Crystal record: Cs2NbPAs (Immm)

Cs2NbPAs was modelled from Cs2ZrPAs (Immm; itself a randomly generated crystal) by replacing Zr by Nb.

Method
VASP relaxed the cell in PBE, with PBE PAW potentials (P, As, Nb_sv, Cs_sv), a 450 eV cutoff, Gaussian smearing of 0.1 eV. A copy was also relaxed with the machine-learned potential SevenNet-l3i5.

Computing times, on virtual CPUs of a shared server
Method | k-points | One run
PBE (VASP) | 8×8×8 | 2.5 min on 2 CPUs
SevenNet-l3i5 | n/a | under 1 s on 1 CPU
One run is the wall time to compute the 5-atom cell from scratch, at fixed geometry with those k-points, plus any analysis of its bands, orbitals and charges, which differs between methods.

A machine-learned potential finds that this structure, once disturbed, distorts and gains at least 27 meV per atom. The density of states is a broadened average over interpolated bands, and can be 20% or more from the value at the Fermi level itself. The formation energy's elemental references include orthorhombic P.

Structure
data_Cs2NbPAs
_symmetry_space_group_name_H-M 'Immm'
_symmetry_Int_Tables_number 71
_cell_length_a 4.935
_cell_length_b 5.097
_cell_length_c 15.158
_cell_angle_alpha 90
_cell_angle_beta 90
_cell_angle_gamma 90
loop_
_atom_site_label
_atom_site_fract_x
_atom_site_fract_y
_atom_site_fract_z
P1 0 0 0
As1 0 0 0.5
Nb1 0.5 0 0
Cs1 0 0.5 0.1654

Properties
Property | PBE | SevenNet-l3i5
Formation energy (eV/atom) | −0.049 | −0.171
Volume per atom (Å³) | 38.13 | 43.62
Density of states at E_F (states/eV per atom) | 1.44 | n/a

It has no band gap in PBE, and the states at the Fermi level are mainly Nb d.

Stability
At 0 K, SevenNet-l3i5 finds it unstable, with imaginary vibration at the zone centre (down to 47i cm⁻¹).